Crystal record: MnAg6Pt2 (Immm)

This crystal was built from MnPt8 (I4/mmm; itself a constructed crystal) by replacing 75% of the Pt by Ag in an ordered pattern.

How was it computed?
VASP relaxed the cell in PBEsol, with PBE PAW potentials (Mn_pv, Ag, Pt), a 500 eV cutoff, Gaussian smearing of 0.1 eV. That geometry also served for r2SCAN (VASP). A copy was also relaxed with the machine-learned potential PET-OMat-S.

Computing times, on virtual CPUs of a shared Intel Xeon server
Method | k-points | One run
PBEsol (VASP) | 8×8×8 | not given
r2SCAN (VASP) | 8×8×8 | not given
PET-OMat-S | n/a | under 1 s on 1 CPU
PBEsol+DMFT (w2dynamics) | 10×10×10 | 13 min on 8 CPUs
One run is the wall time to compute the 9-atom cell from scratch, at fixed geometry with those k-points, plus any analysis of its bands, orbitals and charges, which differs between methods. DMFT's k-points and times are for primitive cells, which can have fewer atoms, and one run covers its bands and all the iterations of its loop.

The formation energy's elemental references include antiferromagnetic fcc Mn. The density of states is a broadened average over interpolated bands, and can be 20% or more from the value at the Fermi level itself. The spins were started parallel, and another order may lie lower.

What does the calculation predict?
Property | Method and value
Formation energy (eV/atom) | PBEsol gives 0.037, PET-OMat-S gives 0.005
Spin moment per atom (μB) | PBEsol gives 0.50, r2SCAN gives 0.51
Volume per atom (Å³) | PBEsol gives 15.91, PET-OMat-S gives 16.86
Bulk modulus (GPa) | PET-OMat-S gives 115
Density of states within 0.4 eV of E_F (states/eV per atom) | PBEsol gives 0.31, r2SCAN gives 0.26

It has no band gap in PBEsol. Dynamical mean-field theory (PBEsol+DMFT in w2dynamics; U = 6 eV and J = 0.76 eV on Mn d) describes the paramagnet at 600 K. Such results depend on U and J. The paramagnet is a metal whose carriers scatter strongly off the large moments of Mn, so no mass enhancement is given. It has unscreened d moments of up to 4.0 μB.

What is known of its stability?
At 0 K, PET-OMat-S finds no imaginary vibration in a supercell of 72 atoms. In PBEsol it is unstable against its elements.

Where are the atoms?
data_MnAg6Pt2
_symmetry_space_group_name_H-M 'Immm'
_symmetry_Int_Tables_number 71
_cell_length_a 4.073
_cell_length_b 8.294
_cell_length_c 8.475
_cell_angle_alpha 90
_cell_angle_beta 90
_cell_angle_gamma 90
loop_
_atom_site_label
_atom_site_fract_x
_atom_site_fract_y
_atom_site_fract_z
Mn1 0 0 0
Ag1 0 0.3346 0.3345
Ag2 0 0 0.3353
Pt1 0 0.3258 0